Relaxed point defects in Ba2SrLaRu2Nb2O12 (P42/nnm)

Each is one defect in a periodic cell, named by the atoms that it adds and removes. Nearby atoms may have rearranged, and its site needn't be the most stable one. Unless it was free, the lattice is the bulk crystal's, which may come from another functional.

One O vacancy (Ba8La4Nb8O47Ru8Sr4, net moment 4 μB), relaxed in r2SCAN:
79
Lattice="-8.037 -8.037 0 0 8.037 8.0681 -16.074 16.074 16.1361" pbc="T T T"
O -8.24 -4.199 2.066
O -3.838 0.203 2.066
La -2.063 2.063 2.121
O -7.979 -2.02 4.041
O -6.017 -0.058 4.041
Ru -4.023 4.023 4.043
O -3.958 1.973 4.154
O -1.973 3.958 4.154
Ru -8.032 -0.005 4.326
Ba -5.992 2.048 6.073
O -4.218 4.218 6.098
Ba -2.048 5.992 6.073
O -10.016 0.046 7.882
O -8.083 1.979 7.882
O -12.02 2.049 7.953
O -10.086 3.983 7.953
Nb -8.075 0.038 8.094
Nb -12.062 4.025 8.077
Ru -8.042 4.026 8.074
Nb -4.046 4.046 8.085
Nb -8.02 8.02 8.087
Ru -4.026 8.042 8.074
O -6.005 4.06 8.226
O -4.06 6.005 8.226
O -8.007 6.066 8.248
O -6.066 8.007 8.248
O -8.293 8.293 10.004
O -16.275 3.804 10.134
O -11.872 3.835 10.065
Sr -14.047 6.01 10.076
Sr -6.034 6.034 10.086
Ba -10.035 6.058 10.114
O -11.841 8.238 10.134
Ba -6.058 10.035 10.114
O -14.11 4.077 11.984
O -16.014 5.994 11.957
O -12.114 6.073 11.984
O -14.031 7.977 11.957
Ru -16.067 8.03 12.097
Nb -12.028 8.062 12.12
Nb -8.062 12.028 12.12
Ru -12.054 12.054 12.108
O -12.019 10.01 12.259
O -10.01 12.019 12.259
O -10.066 8.062 12.366
O -8.062 10.066 12.366
La -14.077 6.04 13.97
O -15.87 7.833 14.144
O -12.315 7.834 14.097
Sr -18.075 10.038 14.133
Ba -14.074 10.038 14.14
Sr -10.084 10.084 14.139
O -7.834 12.315 14.097
Ba -10.038 14.074 14.14
O -12.257 12.257 14.157
O -18.059 8.101 16
O -16.138 10.022 16
O -20.032 10.086 16.025
O -18.123 11.995 16.025
Ru -20.107 8.038 16.129
Ru -16.075 12.07 16.129
O -16.036 14.138 16.135
O -14.138 16.036 16.135
O -14.037 12.111 16.274
O -12.111 14.037 16.274
La -18.069 10.032 17.96
O -19.906 11.869 18.13
O -16.273 16.273 18.088
Ba -18.082 14.051 18.161
Ba -14.051 18.082 18.161
O -22.141 12.108 20.035
O -20.145 14.104 20.035
Nb -20.089 16.067 20.188
Nb -16.067 20.089 20.188
O -18.104 16.124 20.287
O -16.124 18.104 20.287
La -22.092 14.055 22.153
O -20.243 15.884 22.161
O -15.884 20.243 22.161
